Relaxed structures from a DFT study of an O vacancy in a stack of amorphous ZrO2 between TiN(001) electrodes with 5.2 more O per nm²

They can include metastable forms and reference structures, such as a clean host or a free molecule. Learned potentials proposed many of the starting structures, and made any amorphous part.

A periodic cell (N65O115Ti65Zr52), relaxed in r2SCAN:
297
Lattice="10.79 0 0 0 10.79 0 -0.3467 -0.4592 28.3002" pbc="T T T"
Ti 5.826 1.706 0.01
Ti 3.311 3.361 0.05
Ti 5.021 5.87 0.044
Ti 6.677 8.289 0.04
N 10.394 0.418 0.11
N 7.902 2.075 0.122
N 1.273 2.929 0.128
N 9.598 4.54 0.13
N 2.913 5.47 0.107
N 7.088 6.246 0.142
N 0.427 7.14 0.09
Ti 2.483 7.519 0.079
N 8.749 8.72 0.143
N 6.235 10.393 0.103
N 3.716 1.273 0.188
N 5.427 3.755 0.168
N 4.571 7.902 0.239
Ti 4.156 9.953 0.185
N 2.114 9.541 0.262
N 9.991 2.497 2.141
N 0.851 5.009 2.147
N 9.163 6.656 2.138
N 8.333 0.018 2.15
Ti 10.421 0.411 2.189
N 1.675 0.851 2.209
Ti 3.712 1.285 2.233
N 5.832 1.679 2.166
Ti 7.932 2.098 2.207
Ti 1.251 2.896 2.215
N 3.336 3.353 2.168
Ti 5.441 3.759 2.237
N 7.505 4.164 2.179
Ti 9.582 4.579 2.19
Ti 2.901 5.412 2.233
N 5.005 5.829 2.189
Ti 7.112 6.239 2.234
Ti 0.409 7.106 2.199
N 2.5 7.492 2.186
N 6.675 8.32 2.181
Ti 8.777 8.74 2.194
N 0.023 9.156 2.211
N 4.171 9.984 2.237
Ti 6.271 10.402 2.236
Ti 4.591 7.889 2.262
Ti 2.052 9.592 2.269
Ti 8.329 0.02 4.311
N 10.405 0.436 4.312
N 3.759 1.268 4.349
Ti 5.842 1.682 4.304
N 7.914 2.095 4.309
Ti 9.988 2.508 4.295
N 1.271 2.93 4.333
Ti 3.344 3.349 4.318
N 5.424 3.759 4.328
Ti 7.505 4.166 4.333
N 9.575 4.587 4.31
Ti 0.855 5.011 4.323
N 2.927 5.42 4.334
Ti 5.005 5.837 4.318
N 7.088 6.245 4.337
Ti 9.164 6.66 4.29
N 0.436 7.08 4.329
Ti 2.502 7.495 4.338
Ti 6.68 8.323 4.292
N 8.744 8.733 4.316
Ti 4.184 9.982 4.305
N 6.256 10.396 4.33
Ti 1.681 0.848 4.383
N 4.596 7.908 4.358
Ti 0.022 9.153 4.377
N 2.101 9.571 4.372
N 8.325 0.025 6.44
Ti 10.407 0.457 6.426
Ti 7.92 2.096 6.399
N 9.992 2.514 6.445
Ti 1.269 2.936 6.433
Ti 5.414 3.759 6.412
Ti 9.582 4.591 6.439
Ti 2.929 5.439 6.434
Ti 7.109 6.251 6.439
Ti 8.704 8.716 6.427
Ti 6.219 10.389 6.437
N 1.697 0.856 6.5
Ti 3.782 1.249 6.467
N 5.845 1.691 6.457
N 3.344 3.348 6.486
N 7.499 4.166 6.465
N 0.86 5.005 6.481
N 5.013 5.831 6.471
N 9.15 6.664 6.45
Ti 0.388 7.059 6.45
N 2.514 7.497 6.496
Ti 4.642 7.923 6.466
N 6.675 8.318 6.47
N 0.03 9.151 6.483
Ti 2.161 9.573 6.467
N 4.188 9.979 6.47
N 10.377 0.461 8.45
N 3.805 1.28 8.506
N 7.931 2.092 8.49
N 5.412 3.769 8.495
N 9.581 4.566 8.452
N 2.948 5.437 8.52
N 7.098 6.19 8.514
N 0.389 7.069 8.543
N 4.608 7.88 8.458
N 8.742 8.774 8.458
N 6.251 10.44 8.451
N 1.259 2.928 8.604
Ti 7.531 4.116 8.639
Ti -0.039 9.143 8.604
N 2.157 9.584 8.645
Ti 8.32 0.069 8.652
Ti 1.691 0.854 8.651
Ti 3.386 3.369 8.715
Ti 0.828 5.04 8.74
Ti 2.552 7.487 8.692
Ti 5.803 1.738 8.779
Ti 9.982 2.506 8.814
Ti 5.009 5.811 8.76
Ti 9.059 6.691 9.034
Ti 6.725 8.307 9.034
Ti 4.408 9.922 9.088
O 5.638 9.011 10.426
O 8.134 0.102 10.487
O 1.499 0.858 10.507
O 7.609 3.909 10.517
O 7.8 7.641 10.451
O -0.001 9.276 10.465
O 5.905 1.92 10.613
O 3.292 3.276 10.59
O 0.937 4.878 10.585
O 5.166 5.928 10.609
O 2.659 7.68 10.56
O 9.992 2.531 10.659
O 9.304 5.885 10.689
O 3.853 10.511 10.845
Zr 1.988 9.641 11.114
Zr 1.339 2.877 11.289
Zr 7.287 5.69 11.543
Zr 7.933 1.991 11.59
Zr 9.158 9.473 11.849
Zr 3.851 6.707 12.111
Zr 4.63 2.789 12.251
Zr 10.595 5.728 12.257
Zr 5.42 9.955 12.281
O 9.28 0.569 12.534
O 10.121 7.721 12.483
O 7.299 9.089 12.482
O 6.198 4.091 12.636
O 2.571 1.978 12.702
O 3.799 8.654 12.72
O 6.17 1.036 12.885
O 3.689 4.716 12.939
O 1.788 6.694 12.871
O 1.084 9.931 12.88
O 0.857 4.058 12.993
O 6.122 6.691 12.986
O 8.679 5.295 13.093
O 8.39 2.605 13.523
O 4 0.029 13.916
Zr 2.043 0.642 14.164
Zr 0.39 8.245 14.184
O 9.237 9.32 14.154
O 4.693 2.8 14.282
Zr 2.085 5.227 14.35
O 3.953 6.649 14.285
Zr 5.396 5.041 14.422
Zr 7.378 8.1 14.358
O 5.805 9.255 14.375
Zr 9.125 0.876 14.538
O 0.116 6.126 14.497
O 0.274 1.498 14.624
Zr 8.431 4.189 14.924
Zr 3.86 8.741 14.927
Zr 5.433 1.064 15.073
O 1.959 9.416 15.157
O 7.15 6.2 15.281
O 7.367 0.767 15.739
O 6.67 3.772 15.725
O 2.436 1.499 15.979
O 9.273 2.597 16.016
O 2.133 6.617 15.98
O 1.054 4.179 16.055
O -0.181 8.051 16.108
O 4.357 4.908 16.268
O 9.818 0.073 16.429
O 4.559 10.302 16.403
O 9.203 5.341 16.482
O 7.342 8.457 16.478
Zr 0.554 2.289 16.632
O 4.623 7.737 16.587
O 4.901 1.992 16.819
Zr 0.267 6.064 16.78
Zr 7.935 6.694 17.366
Zr 3.447 6.327 17.536
Zr 8.431 1.043 17.619
Zr 5.56 3.695 17.64
Zr 0.04 9.451 17.587
O 1.153 0.434 17.841
Zr 5.629 9.103 17.765
Zr 3.328 1.074 17.897
O 9.816 7.447 18.278
O 10.009 2.194 18.449
O 6.878 5.258 18.363
O 2.016 2.689 18.491
O 1.534 6.035 18.451
O 7.022 -0.183 18.587
O 7.275 2.588 18.569
O 1.653 8.777 18.651
O 4.162 4.839 18.764
O 4.419 10.331 18.929
O 7.036 7.861 18.981
O 9.602 10.368 18.974
O 9.792 5.053 19.095
O 4.376 7.646 19.076
O 4.599 2.289 19.236
Zr 0.49 1.169 19.746
Zr 8.345 3.951 19.769
Zr 0.095 6.651 19.942
O 2.482 0.497 19.963
Zr 3.055 9.095 20.02
Zr 3.005 3.702 20.055
Zr 5.979 0.918 20.241
Zr 8.115 9.279 20.226
Zr 5.851 6.742 20.486
O 6.036 9.65 20.819
O 9.908 8.356 20.858
O 7.35 5.24 21.036
O 1.675 7.662 21.047
O 8.023 0.327 21.104
O 1.299 2.579 21.118
O 1.804 5.087 21.123
O 9.464 2.998 21.246
O 6.746 2.543 21.342
O 4.606 5.249 21.363
O 0.399 0.061 21.48
O 10.092 5.716 21.621
O 7.325 7.723 21.581
O 3.751 2.901 21.701
O 4.412 7.74 21.686
O 4.765 0.669 21.885
Zr 2.692 1.099 22.021
O 2.872 9.769 21.983
Zr 0.594 8.962 22.341
Zr 0.304 4.098 22.392
Zr 2.907 6.325 22.389
Zr 8.602 1.661 22.555
Zr 5.614 3.734 22.576
Zr 8.309 6.323 22.706
Zr 5.034 9.544 22.666
O 6.615 5.314 23.54
O 9.945 7.859 23.543
O 1.947 7.758 23.602
O 10.276 2.582 23.686
O 2.038 1.851 23.806
O 7.621 2.808 23.833
O 1.48 5.136 23.795
O 9.36 0.104 23.866
O 9.572 5.088 23.981
O 3.967 5.689 24.025
O 6.646 9.947 23.961
O 1.106 10.117 24.008
O 4.76 2.906 24.128
O 7.556 7.439 24.304
O 3.941 -0.194 24.358
O 4.664 8.247 24.408
Zr 8.567 9.175 24.692
Zr 0.345 1.055 24.818
Zr 5.687 6.57 24.936
Zr 2.419 9.026 25.126
Zr 3.695 1.721 25.229
Zr 8.787 3.627 25.29
Zr -0.225 6.455 25.296
Zr 2.712 5.133 25.621
Zr 5.628 9.851 25.797
O 9.851 8.194 26.102
O 1.867 1.075 26.21
O 1.938 7.078 26.196
O 9.778 2.072 26.262
O 0.642 4.75 26.303
O 8.971 5.723 26.343
O 7.772 10.144 26.349
O 5.289 1.031 26.409
O 3.096 3.312 26.405
O 7.152 3.722 26.403
O 4.602 5.62 26.446
O 6.2 7.925 26.48
O 0.77 9.831 26.51
O 3.755 9.423 26.613
Ti 1.382 0.313 27.913
Ti -0.268 8.78 27.86
Ti 7.962 -0.456 28.22
Ti 9.673 2.042 28.237
Ti 7.112 3.69 28.181
Ti 0.511 4.533 28.198
Ti 8.814 6.194 28.2

A periodic cell (N65O115Ti65Zr52), relaxed in HSE06:
297
Lattice="10.79 0 0 0 10.79 0 -0.3467 -0.4592 28.3002" pbc="T T T"
Ti 5.828 1.683 0.03
N 10.399 0.425 0.136
N 7.901 2.087 0.137
Ti 3.316 3.41 0.061
N 2.918 5.472 0.13
Ti 4.994 5.906 0.069
N 0.421 7.157 0.118
Ti 2.457 7.498 0.147
Ti 6.692 8.312 0.056
N 6.222 10.395 0.123
N 3.703 1.275 0.217
N 1.275 2.931 0.151
N 5.426 3.76 0.193
N 9.598 4.545 0.166
N 7.081 6.256 0.176
N 8.742 8.714 0.167
Ti 4.159 9.912 0.203
N 4.569 7.907 0.267
N 2.114 9.545 0.294
N 9.991 2.5 2.147
N 9.163 6.665 2.135
N 8.324 0.024 2.163
Ti 10.454 0.386 2.2
N 1.665 0.856 2.201
Ti 3.676 1.281 2.238
N 5.829 1.687 2.17
Ti 7.953 2.135 2.233
Ti 1.24 2.864 2.235
N 3.331 3.358 2.173
N 7.505 4.163 2.175
Ti 9.566 4.618 2.204
N 0.852 5.015 2.158
N 5.003 5.832 2.199
Ti 7.139 6.223 2.244
Ti 0.372 7.139 2.237
N 2.497 7.495 2.199
N 6.673 8.33 2.188
Ti 8.748 8.712 2.216
N 0.016 9.162 2.219
N 4.17 9.99 2.239
Ti 5.453 3.757 2.253
Ti 2.89 5.404 2.278
Ti 4.629 7.906 2.292
Ti 2.075 9.634 2.289
Ti 6.234 10.424 2.264
Ti 8.328 0.042 4.317
N 10.402 0.447 4.302
N 3.764 1.275 4.344
Ti 5.869 1.654 4.297
N 7.905 2.099 4.308
Ti 9.956 2.499 4.298
N 1.27 2.94 4.324
Ti 3.361 3.402 4.314
N 5.423 3.766 4.326
Ti 7.478 4.143 4.33
N 9.573 4.583 4.308
Ti 0.898 5.018 4.324
N 2.93 5.424 4.346
Ti 4.956 5.869 4.317
N 7.082 6.255 4.334
Ti 9.185 6.666 4.279
N 0.433 7.083 4.339
Ti 2.494 7.454 4.331
Ti 6.686 8.363 4.294
N 8.747 8.741 4.326
Ti 4.194 9.956 4.302
N 6.255 10.394 4.34
Ti 1.666 0.869 4.396
N 4.592 7.917 4.37
Ti 0.005 9.164 4.374
N 2.094 9.569 4.38
N 8.323 0.034 6.427
Ti 10.435 0.434 6.403
N 5.848 1.702 6.446
Ti 7.939 2.134 6.372
N 9.991 2.513 6.434
Ti 1.261 2.903 6.404
Ti 5.424 3.751 6.389
Ti 9.569 4.63 6.432
Ti 2.922 5.433 6.404
Ti 7.127 6.226 6.423
Ti 0.36 7.083 6.44
Ti 8.674 8.677 6.412
Ti 6.18 10.425 6.423
N 1.693 0.859 6.502
Ti 3.757 1.253 6.461
N 3.34 3.363 6.479
N 7.5 4.164 6.462
N 0.858 5.008 6.47
N 5.009 5.834 6.466
N 9.147 6.669 6.454
N 2.513 7.498 6.488
Ti 4.664 7.931 6.455
N 6.67 8.325 6.47
N 0.021 9.156 6.474
Ti 2.187 9.617 6.457
N 4.192 9.983 6.473
N 10.38 0.464 8.425
N 9.574 4.566 8.424
N 4.614 7.894 8.441
N 8.735 8.768 8.434
N 6.243 10.451 8.43
N 3.804 1.302 8.476
N 7.924 2.1 8.468
N 5.416 3.77 8.474
N 2.938 5.446 8.507
N 7.109 6.187 8.483
N 0.384 7.07 8.514
Ti 8.323 0.083 8.624
Ti 1.673 0.883 8.615
N 1.257 2.93 8.579
Ti 7.524 4.1 8.636
Ti -0.058 9.164 8.576
N 2.137 9.594 8.615
Ti 3.4 3.395 8.698
Ti 0.846 5.027 8.709
Ti 4.992 5.819 8.746
Ti 2.544 7.466 8.684
Ti 5.807 1.748 8.766
Ti 9.965 2.492 8.795
Ti 9.047 6.684 9.023
Ti 6.741 8.302 8.993
Ti 4.441 9.898 9.071
O 7.804 7.615 10.405
O 5.685 9.031 10.388
O -0.022 9.301 10.423
O 8.159 0.106 10.464
O 1.516 0.873 10.467
O 7.611 3.907 10.495
O 0.924 4.866 10.546
O 2.668 7.7 10.532
O 5.91 1.922 10.593
O 9.997 2.508 10.629
O 3.293 3.285 10.571
O 5.166 5.938 10.589
O 9.305 5.883 10.671
O 3.86 10.462 10.811
Zr 1.967 9.668 11.033
Zr 1.352 2.881 11.254
Zr 7.303 5.67 11.539
Zr 7.938 1.962 11.59
Zr 9.156 9.46 11.83
Zr 3.86 6.7 12.102
Zr 4.64 2.796 12.24
Zr 10.608 5.733 12.222
Zr 5.453 9.937 12.255
O 10.186 7.73 12.421
O 7.319 9.045 12.462
O 9.234 0.533 12.559
O 6.212 4.083 12.616
O 2.573 1.972 12.68
O 3.905 8.614 12.716
O 1.83 6.66 12.823
O 1.121 9.93 12.828
O 6.199 1.017 12.857
O 3.717 4.704 12.939
O 0.868 4.066 12.951
O 6.166 6.656 12.993
O 8.711 5.29 13.078
O 8.42 2.601 13.514
O 4.041 0.019 13.894
Zr 2.083 0.62 14.133
Zr 0.413 8.265 14.141
O 9.259 9.246 14.141
O 4.722 2.782 14.255
Zr 2.091 5.221 14.307
O 3.977 6.633 14.276
Zr 5.423 5.035 14.412
Zr 7.396 8.066 14.353
O 5.859 9.254 14.367
O 0.161 6.163 14.462
Zr 9.127 0.884 14.555
O 0.294 1.404 14.646
Zr 8.45 4.179 14.918
Zr 3.925 8.734 14.901
Zr 5.457 1.058 15.06
O 2.032 9.379 15.06
O 7.173 6.176 15.272
O 7.377 0.785 15.744
O 6.703 3.757 15.705
O 2.456 1.467 15.961
O 9.307 2.585 15.993
O 1.044 4.155 16.01
O 2.181 6.517 15.982
O -0.045 8.07 16.101
O 4.447 4.923 16.288
O 9.766 0.03 16.443
O 4.613 10.299 16.386
O 9.232 5.356 16.462
O 7.336 8.398 16.489
Zr 0.584 2.273 16.61
O 4.587 7.75 16.615
Zr 0.298 6.078 16.737
O 4.905 1.992 16.796
Zr 7.945 6.66 17.387
Zr 3.466 6.289 17.539
Zr 8.441 1.046 17.639
Zr 5.571 3.673 17.633
Zr 0.009 9.44 17.602
O 1.167 0.38 17.809
Zr 5.636 9.084 17.772
Zr 3.354 1.046 17.873
O 9.809 7.454 18.238
O 10.057 2.157 18.414
O 6.875 5.235 18.36
O 1.506 6.036 18.433
O 2.022 2.64 18.465
O 7.014 -0.176 18.619
O 7.296 2.597 18.591
O 4.13 4.776 18.75
O 1.559 8.769 18.756
O 4.383 10.268 18.903
O 7.022 7.864 19.008
O 9.591 10.388 18.994
O 4.352 7.612 19.108
O 4.606 2.239 19.218
O 9.698 5.109 19.158
Zr 0.514 1.12 19.708
Zr 8.271 3.999 19.82
O 2.491 0.483 19.945
Zr 0.07 6.685 19.931
Zr 2.959 3.676 20.036
Zr 3.029 9.084 20.033
Zr 5.969 0.927 20.282
Zr 8.096 9.307 20.255
Zr 5.827 6.803 20.543
O 9.908 8.377 20.847
O 6.03 9.665 20.855
O 8.009 0.355 21.141
O 1.265 2.56 21.084
O 1.791 5.059 21.132
O 7.292 5.28 21.07
O 1.662 7.638 21.087
O 9.41 3.07 21.3
O 6.704 2.568 21.375
O 4.576 5.288 21.392
O 0.438 0.052 21.482
O 7.345 7.749 21.608
O 3.727 2.901 21.664
O 10.089 5.76 21.65
O 4.402 7.766 21.73
O 4.734 0.668 21.895
Zr 2.662 1.099 21.995
O 2.857 9.778 21.986
Zr 0.274 4.125 22.381
Zr 2.873 6.317 22.41
Zr 0.593 8.96 22.361
Zr 8.6 1.692 22.588
Zr 5.56 3.777 22.575
Zr 8.296 6.345 22.746
Zr 5.005 9.563 22.701
O 6.587 5.331 23.561
O 1.945 7.776 23.616
O 9.918 7.89 23.562
O 10.293 2.589 23.694
O 2.042 1.803 23.804
O 1.479 5.138 23.792
O 9.345 0.126 23.901
O 7.646 2.804 23.887
O 9.562 5.107 24.015
O 6.627 9.936 23.996
O 1.077 10.096 24.049
O 4.724 2.91 24.107
O 3.948 5.712 24.053
O 7.549 7.44 24.341
O 3.945 -0.2 24.397
O 4.658 8.257 24.438
Zr 8.55 9.187 24.718
Zr 0.345 1.056 24.823
Zr 5.666 6.585 24.96
Zr 3.683 1.725 25.23
Zr 2.4 9.016 25.158
Zr 8.796 3.634 25.317
Zr -0.239 6.468 25.341
Zr 2.699 5.148 25.636
Zr 5.607 9.852 25.822
O 9.854 8.214 26.126
O 1.86 1.081 26.222
O 1.916 7.085 26.197
O 9.791 2.091 26.288
O 0.652 4.778 26.335
O 5.255 1.029 26.436
O 3.095 3.318 26.413
O 7.179 3.73 26.444
O 8.989 5.734 26.39
O 7.754 10.139 26.378
O 4.576 5.639 26.471
O 6.178 7.93 26.509
O 3.738 9.418 26.64
O 0.772 9.844 26.561
Ti 1.394 0.331 27.928
Ti -0.275 8.802 27.891
Ti 7.945 -0.435 28.242
Ti 7.094 3.677 28.206
Ti 0.534 4.535 28.231
Ti 8.841 6.203 28.238
Ti 9.663 2.053 28.253

A periodic cell (N65O115Ti65Zr52), relaxed in HSE06:
297
Lattice="10.79 0 0 0 10.79 0 -0.3467 -0.4592 28.3002" pbc="T T T"
Ti 5.86 1.673 0.021
Ti 3.347 3.387 0.05
Ti 6.736 8.292 0.047
N 10.434 0.414 0.125
N 7.939 2.073 0.131
N 1.302 2.919 0.148
N 2.948 5.455 0.123
Ti 5.028 5.888 0.067
N 0.449 7.137 0.11
Ti 2.491 7.486 0.123
N 6.262 10.378 0.117
N 3.735 1.266 0.216
N 5.458 3.743 0.187
N 9.63 4.54 0.153
N 7.119 6.238 0.165
N 8.777 8.697 0.159
Ti 4.196 9.895 0.209
N 4.606 7.891 0.26
N 2.152 9.527 0.294
N 10.023 2.487 2.142
N 9.197 6.649 2.124
N 8.359 0.01 2.155
Ti 10.486 0.373 2.193
N 1.698 0.84 2.194
Ti 3.71 1.267 2.232
N 5.864 1.673 2.164
Ti 7.987 2.122 2.227
Ti 1.273 2.851 2.226
N 3.362 3.343 2.166
Ti 5.48 3.74 2.245
N 7.539 4.149 2.169
Ti 9.604 4.609 2.199
N 0.883 5.001 2.154
N 5.036 5.816 2.193
Ti 7.179 6.208 2.237
Ti 0.402 7.119 2.228
N 2.53 7.477 2.192
N 6.708 8.313 2.179
Ti 8.784 8.693 2.205
N 0.05 9.147 2.208
N 4.206 9.974 2.237
Ti 2.916 5.39 2.27
Ti 4.662 7.888 2.284
Ti 2.108 9.616 2.281
Ti 6.273 10.408 2.256
Ti 8.365 0.028 4.312
N 10.437 0.431 4.291
N 3.797 1.258 4.339
Ti 5.904 1.638 4.29
N 7.937 2.084 4.297
Ti 9.988 2.481 4.303
N 1.303 2.923 4.318
Ti 3.394 3.384 4.312
N 5.456 3.749 4.319
Ti 7.51 4.127 4.325
N 9.605 4.568 4.301
Ti 0.931 5 4.315
N 2.963 5.406 4.334
Ti 4.988 5.853 4.31
N 7.113 6.24 4.327
Ti 9.214 6.652 4.275
N 0.466 7.067 4.327
Ti 2.53 7.437 4.326
Ti 6.714 8.348 4.284
N 8.78 8.725 4.315
Ti 4.224 9.94 4.294
N 6.288 10.379 4.331
Ti 1.696 0.853 4.383
N 4.625 7.902 4.361
Ti 0.04 9.15 4.362
N 2.126 9.553 4.372
N 8.357 0.017 6.418
Ti 10.478 0.405 6.386
N 5.882 1.682 6.44
Ti 7.964 2.118 6.36
N 10.025 2.494 6.443
Ti 1.307 2.88 6.398
Ti 5.45 3.728 6.383
Ti 9.604 4.624 6.421
Ti 2.946 5.414 6.392
Ti 7.16 6.219 6.413
Ti 0.39 7.074 6.428
Ti 4.697 7.921 6.446
Ti 8.705 8.661 6.401
Ti 2.217 9.602 6.442
Ti 6.21 10.404 6.417
N 1.728 0.839 6.5
Ti 3.792 1.23 6.46
N 3.373 3.34 6.476
N 7.531 4.152 6.452
N 0.891 4.99 6.459
N 5.04 5.819 6.456
N 9.177 6.657 6.454
N 2.546 7.483 6.477
N 6.7 8.311 6.452
N 0.057 9.139 6.465
N 4.222 9.966 6.463
N 10.42 0.438 8.416
N 9.606 4.546 8.402
N 4.643 7.888 8.432
N 8.765 8.754 8.421
N 6.272 10.421 8.433
N 3.844 1.271 8.479
N 7.958 2.086 8.467
N 5.448 3.747 8.46
N 2.963 5.423 8.491
N 7.143 6.192 8.495
N 0.419 7.057 8.495
Ti 8.37 0.052 8.582
Ti 1.691 0.841 8.645
N 1.292 2.908 8.573
Ti 7.557 4.095 8.613
Ti -0.01 9.149 8.585
N 2.166 9.576 8.615
Ti 9.999 2.475 8.697
Ti 3.431 3.367 8.684
Ti 0.877 5.014 8.696
Ti 5.013 5.804 8.702
Ti 2.573 7.455 8.656
Ti 5.857 1.725 8.771
Ti 9.066 6.708 8.981
Ti 6.737 8.327 9.024
Ti 4.435 9.903 9.081
O 8.233 0.086 10.429
O 7.817 7.691 10.441
O 5.646 9.034 10.415
O -0.001 9.246 10.435
O 1.505 0.838 10.48
O 7.63 3.933 10.47
O 0.928 4.848 10.525
O 5.16 5.891 10.533
O 2.689 7.669 10.507
O 6.015 1.9 10.588
O 9.992 2.49 10.603
O 3.323 3.235 10.561
O 9.314 5.922 10.616
O 3.833 10.47 10.829
Zr 1.981 9.593 11.104
Zr 1.37 2.862 11.24
Zr 8.107 1.979 11.453
Zr 7.267 5.696 11.477
Zr 9.121 9.438 11.812
Zr 3.892 6.7 12.06
Zr 4.678 2.793 12.216
Zr 10.586 5.742 12.182
Zr 5.338 9.921 12.312
O 10.1 7.724 12.478
O 7.265 9.16 12.521
O 9.219 0.508 12.565
O 6.177 4.122 12.609
O 2.538 1.958 12.688
O 3.72 8.637 12.701
O 1.781 6.641 12.778
O 6.02 6.776 12.789
O 5.928 1.031 12.918
O 0.824 4.059 12.921
O 3.671 4.736 12.867
O 1.056 9.887 12.86
O 8.678 5.289 12.99
O 8.349 2.59 13.459
O 3.923 -0.053 13.967
Zr 1.99 0.604 14.108
Zr 2.061 5.245 14.216
O 9.193 9.236 14.219
O 4.621 2.887 14.257
O 3.927 6.643 14.274
Zr 7.303 7.997 14.288
Zr 0.242 8.26 14.26
Zr 5.326 5.015 14.408
O 5.723 9.117 14.429
Zr 9.01 0.901 14.547
O 0.101 6.15 14.452
O 0.202 1.379 14.63
Zr 8.331 4.217 14.854
Zr 3.76 8.694 14.934
Zr 5.333 1.148 15.049
O 7.041 6.056 14.954
O 1.859 9.339 15.15
O 6.64 3.719 15.728
O 7.245 0.751 15.754
O 2.399 1.437 15.934
O 9.205 2.588 15.974
O 0.985 4.083 15.96
O 2.123 6.447 15.968
O 4.491 5.016 16.335
O 10.584 7.926 16.298
O 9.063 5.455 16.384
O 7.341 8.267 16.421
O 4.52 10.436 16.375
O 9.702 0.095 16.454
Zr 0.558 2.194 16.569
Zr 0.25 5.87 16.662
O 4.785 2.091 16.798
O 4.415 7.874 16.752
Zr 5.788 9.282 17.489
Zr 5.543 3.698 17.641
Zr 3.383 6.276 17.585
Zr 7.984 6.721 17.649
Zr -0.12 9.498 17.623
Zr 8.451 1.203 17.656
O 1.16 0.338 17.797
Zr 3.358 0.991 17.899
O 10.117 2.299 18.364
O 1.308 6.093 18.408
O 2.035 2.579 18.507
O 6.755 5.361 18.541
O 7.018 -0.106 18.583
O 7.357 2.767 18.577
O 9.335 8.035 18.617
O 4.036 4.678 18.716
O 4.354 10.059 18.85
O 9.435 5.542 18.92
O 6.687 7.957 18.919
O 1.265 8.721 18.928
O 9.618 -0.153 19.034
O 4.667 2.123 19.251
O 3.986 7.319 19.32
Zr 0.541 1.159 19.684
Zr 8.322 4.114 19.809
O 2.506 0.442 19.921
Zr -0.005 6.964 19.904
Zr 2.951 9.014 19.993
Zr 3.003 3.606 20.126
Zr 8.12 9.259 20.169
Zr 5.978 0.85 20.375
Zr 5.751 6.691 20.449
O 9.936 8.547 21.016
O 6.12 9.63 20.951
O 8.066 0.306 21.13
O 1.29 2.565 21.094
O 9.432 3.072 21.206
O 1.864 4.997 21.212
O 7.23 5.098 21.158
O 1.608 7.579 21.154
O 7.471 7.569 21.335
O 6.726 2.436 21.45
O 4.563 5.164 21.364
O 0.543 0.13 21.541
O 10.052 5.732 21.476
O 3.77 2.789 21.716
O 4.533 7.65 21.838
O 4.693 0.571 21.914
O 2.858 9.68 21.946
Zr 2.624 1.018 22.016
Zr 0.287 4.157 22.348
Zr 2.897 6.304 22.426
Zr 0.637 8.995 22.418
Zr 8.634 1.669 22.525
Zr 5.613 3.731 22.581
Zr 8.27 6.307 22.715
Zr 5.025 9.505 22.72
O 10.319 2.589 23.645
O 6.611 5.297 23.61
O 9.969 7.835 23.606
O 1.979 7.78 23.66
O 2.075 1.828 23.819
O 1.45 5.188 23.813
O 9.387 0.098 23.887
O 7.686 2.786 23.853
O 9.581 5.097 23.934
O 6.638 9.943 24.012
O 4.784 2.904 24.143
O 3.957 5.687 24.065
O 1.146 10.132 24.066
O 7.511 7.49 24.203
O 3.941 -0.218 24.401
O 4.661 8.251 24.486
Zr 8.579 9.179 24.704
Zr 0.37 1.083 24.808
Zr 5.677 6.571 24.955
Zr 3.713 1.714 25.219
Zr 2.441 9.019 25.186
Zr 8.815 3.628 25.271
Zr -0.195 6.468 25.276
Zr 2.72 5.135 25.652
Zr 5.645 9.839 25.832
O 9.87 8.192 26.122
O 1.871 1.065 26.228
O 1.961 7.065 26.232
O 9.819 2.096 26.265
O 0.679 4.758 26.326
O 9.02 5.721 26.333
O 5.288 1.015 26.436
O 3.119 3.297 26.417
O 7.22 3.703 26.433
O 7.797 10.128 26.373
O 4.606 5.622 26.473
O 6.249 7.904 26.493
O 0.81 9.799 26.564
O 3.782 9.417 26.656
Ti 1.418 0.303 27.921
Ti -0.25 8.77 27.884
Ti 7.985 -0.444 28.233
Ti 9.697 2.044 28.232
Ti 7.131 3.663 28.194
Ti 0.561 4.526 28.21
Ti 8.877 6.175 28.192
